Relaxed structures from a DFT study of a free-standing (110) film of 2 cation layers cut from tetragonal (P42/nmc) Hf0.5Zr0.5O2; indexed on a 3.6 × 3.6 × 5.2 Å cell, Hf and Zr in alternate planes, with 2 H2O taken up on each face per 26 Å² cell

They can include metastable forms, forms that only their symmetry keeps from distorting, and reference structures, such as a clean host or a free molecule. Many lattices were held, and may come from another functional. Learned potentials proposed many of the starting structures, and made any amorphous part.

A film (8 H, 2 Hf, 12 O and 2 Zr atoms), relaxed in r2SCAN+rVV10:
24
Lattice="5.0625 0 0 0 5.1806 0 0 0 20.7" pbc="T T F"
H 3.821 1.279 6.983
H 3.865 3.85 7.02
H 0.303 0.091 7.76
O 3.527 1.662 7.813
H 2.283 2.693 7.762
O 4.152 4.225 7.857
O 0.954 0.798 7.996
O 1.622 3.381 8.02
Hf 0.037 2.493 9.067
Zr 2.54 5.108 9.083
O 3.876 1.002 10.234
O 3.849 3.584 10.299
O 1.325 1.571 10.403
O 1.336 4.151 10.461
Zr 0.007 0.052 11.616
Hf 2.562 2.67 11.637
O 4.15 1.782 12.678
O 3.482 4.367 12.705
O 1.616 0.939 12.849
H 4.81 2.47 12.936
O 0.992 3.503 12.889
H 2.833 5.075 12.944
H 1.325 1.314 13.684
H 1.286 3.889 13.717
